Relaxed surfaces of SmPt2Cu3 (P6/mmm)

Miller indices refer to the conventional cell with roughly a = 5.2 Å, c = 4.3 Å. A slab's termination, or an adsorbate's site, needn't be the most stable one. Unless it was free, the lattice is the bulk crystal's, which may come from another functional.

A (0001) slab (9 Cu, 6 Pt and 3 Sm atoms), relaxed in r2SCAN with the first 9 atoms held:
18
Lattice="5.1502 0 0 -2.5751 4.4602 0 0 0 26.0546" pbc="T T F"
Cu 2.575 0 6.52
Cu -1.288 2.23 6.52
Cu 1.288 2.23 6.52
Sm 0 0 8.56
Pt 2.575 1.487 8.597
Pt 0 2.973 8.597
Cu 2.575 0 10.718
Cu -1.288 2.23 10.718
Cu 1.288 2.23 10.718
Sm 0 0 12.816
Pt 2.575 1.487 12.836
Pt 0 2.973 12.836
Cu 2.575 0 14.957
Cu -1.288 2.23 14.957
Cu 1.288 2.23 14.957
Pt 2.575 1.487 17.042
Pt 0 2.973 17.042
Sm 0 0 17.098

A (0001) slab with CO added as an adsorbate (1 C, 27 Cu, 1 O, 18 Pt and 9 Sm atoms), relaxed in r2SCAN with the first 27 atoms held:
56
Lattice="0 8.9203 0 -7.7252 4.4602 0 0 0 26.0546" pbc="T T F"
Cu -3.863 2.23 6.52
Cu -1.288 2.23 6.52
Cu -5.15 4.46 6.52
Cu 0 4.46 6.52
Cu -6.438 6.69 6.52
Cu -3.863 6.69 6.52
Cu -1.288 6.69 6.52
Cu -2.575 8.92 6.52
Cu -6.438 11.15 6.52
Sm 0 0 8.56
Pt -2.575 1.487 8.597
Pt -5.15 2.973 8.597
Pt 0 2.973 8.597
Sm -2.575 4.46 8.56
Pt -5.15 5.947 8.597
Pt 0 5.947 8.597
Pt -2.575 7.434 8.597
Sm -5.15 8.92 8.56
Cu -3.863 2.23 10.718
Cu -1.288 2.23 10.718
Cu -5.15 4.46 10.718
Cu 0 4.46 10.718
Cu -6.438 6.69 10.718
Cu -3.863 6.69 10.718
Cu -1.288 6.69 10.718
Cu -2.575 8.92 10.718
Cu -6.438 11.15 10.718
Sm -0.003 0.005 12.824
Pt -5.154 2.977 12.836
Sm -2.572 4.454 12.823
Pt -5.146 5.942 12.836
Pt -0.002 5.952 12.836
Pt -7.716 7.438 12.836
Pt -2.573 7.427 12.836
Sm -5.15 8.92 12.84
Pt -2.584 10.401 12.836
Cu -1.286 2.226 14.95
Cu -5.152 4.459 14.958
Cu -6.44 6.716 14.968
Cu -3.864 6.691 14.957
Cu -1.287 6.69 14.959
Cu -7.706 8.904 14.967
Cu -2.596 8.934 14.967
Cu -6.436 11.146 14.957
Cu -3.859 11.125 14.966
Pt -5.182 5.963 17.038
Pt -2.574 7.468 17.038
Pt -7.724 10.368 17.038
Pt -5.118 11.873 17.038
Pt -2.55 1.502 17.131
Pt -0.029 2.957 17.134
Sm -2.623 4.543 17.059
Sm -7.677 13.294 17.06
Sm -5.15 8.918 17.165
C -1.284 2.222 18.567
O -1.273 2.199 19.75

A (0001) slab with CO added as an adsorbate (1 C, 27 Cu, 1 O, 18 Pt and 9 Sm atoms), relaxed in r2SCAN with the first 27 atoms held:
56
Lattice="0 8.9203 0 -7.7252 4.4602 0 0 0 26.0546" pbc="T T F"
Cu -3.863 2.23 6.52
Cu -1.288 2.23 6.52
Cu -5.15 4.46 6.52
Cu 0 4.46 6.52
Cu -6.438 6.69 6.52
Cu -3.863 6.69 6.52
Cu -1.288 6.69 6.52
Cu -2.575 8.92 6.52
Cu -6.438 11.15 6.52
Sm 0 0 8.56
Pt -2.575 1.487 8.597
Pt -5.15 2.973 8.597
Pt 0 2.973 8.597
Sm -2.575 4.46 8.56
Pt -5.15 5.947 8.597
Pt 0 5.947 8.597
Pt -2.575 7.434 8.597
Sm -5.15 8.92 8.56
Cu -3.863 2.23 10.718
Cu -1.288 2.23 10.718
Cu -5.15 4.46 10.718
Cu 0 4.46 10.718
Cu -6.438 6.69 10.718
Cu -3.863 6.69 10.718
Cu -1.288 6.69 10.718
Cu -2.575 8.92 10.718
Cu -6.438 11.15 10.718
Pt -2.559 1.495 12.838
Pt 0 2.973 12.838
Sm -2.582 4.463 12.818
Pt 0 5.928 12.839
Pt -5.166 5.955 12.838
Pt -2.575 7.433 12.829
Sm -5.144 8.923 12.818
Sm 0 8.913 12.818
Pt -5.151 11.893 12.829
Cu -3.844 2.254 14.946
Cu -5.182 4.463 14.946
Cu -3.883 6.714 14.946
Cu -1.3 6.66 14.946
Cu -2.545 8.923 14.946
Cu -6.426 11.12 14.947
Cu -1.262 2.245 14.992
Cu 0 4.428 14.993
Cu -6.465 6.705 14.993
Sm -2.6 4.472 17.021
Pt -5.114 5.924 17.036
Pt -0.001 5.987 17.037
Pt -2.577 7.432 17.037
Sm -5.128 8.932 17.025
Sm -0.001 8.889 17.019
Pt -2.615 10.383 17.036
Pt -5.151 11.892 17.037
Pt -0.002 2.969 17.238
C -0.016 2.94 19.101
O -0.028 2.915 20.252
